Relaxed point defects in GaCdSbSe (Pca21)

Each is one defect in a periodic cell, named by the atoms that it adds and removes. Nearby atoms may have rearranged, and its site needn't be the most stable one. Unless it was free, the lattice is the bulk crystal's, which may come from another functional.

One Se vacancy (Cd16Ga16Sb16Se15), relaxed in r2SCAN+rVV10:
63
Lattice="-7.4616 -8.5746 7.0839 0 -17.1491 14.1678 0 0 14.1678" pbc="T T T"
Ga -0.576 -1.085 3.527
Sb -0.738 -1.059 6.167
Se -0.564 -5.402 6.467
Cd -3.107 -5.373 7.359
Sb -2.958 -9.591 9.703
Se -6.94 -11.79 9.998
Se -3.343 -5.262 10.028
Ga -4.239 -7.481 10.629
Ga -0.585 -1.093 10.64
Ga -0.508 -9.672 10.699
Cd -4.392 -11.684 10.838
Cd -0.774 -5.418 10.827
Sb -4.433 -7.542 13.266
Sb -0.737 -1.006 13.269
Sb -0.653 -9.703 13.354
Se -4.245 -11.765 13.52
Se -0.557 -5.361 13.51
Se -0.38 -13.781 13.687
Ga -6.919 -16.123 14.127
Ga -3.153 -9.646 14.174
Cd -2.948 -13.995 14.357
Cd -6.777 -11.73 14.391
Cd -3.108 -5.366 14.36
Sb -3.056 -18.229 16.777
Sb -6.792 -16.108 16.787
Sb -2.891 -9.66 16.798
Se -6.919 -20.36 17.085
Se -3.211 -13.94 17.051
Se -6.932 -11.773 17.076
Se -3.246 -5.359 17.059
Ga -0.291 -9.852 17.509
Ga -4.306 -16.087 17.679
Ga -4.218 -7.545 17.709
Cd -4.401 -11.672 17.967
Cd -0.73 -5.465 17.963
Cd -4.434 -20.277 18.074
Cd -0.801 -14.303 18.052
Sb -0.657 -9.68 20.197
Sb -4.456 -16.072 20.317
Sb -4.42 -7.52 20.342
Se -0.496 -13.948 20.64
Se -4.251 -11.757 20.642
Se -4.406 -20.281 20.748
Ga -6.917 -24.596 21.222
Ga -6.931 -16.062 21.233
Ga -3.117 -9.636 21.21
Ga -3.207 -18.187 21.256
Cd -3.04 -14.013 21.52
Cd -6.798 -11.69 21.487
Cd -6.761 -20.028 22.289
Sb -6.699 -24.722 23.852
Sb -3.067 -18.207 23.885
Sb -6.728 -16.086 23.867
Se -3.122 -13.939 24.197
Cd -4.961 -20.143 24.758
Ga -4.258 -16.048 24.784
Cd -0.597 -14.02 25.171
Sb -4.434 -16.061 27.422
Se -4.305 -20.309 27.493
Ga -3.233 -18.226 28.29
Ga -6.906 -24.687 28.35
Cd -6.727 -20.238 28.608
Sb -6.73 -24.714 30.995
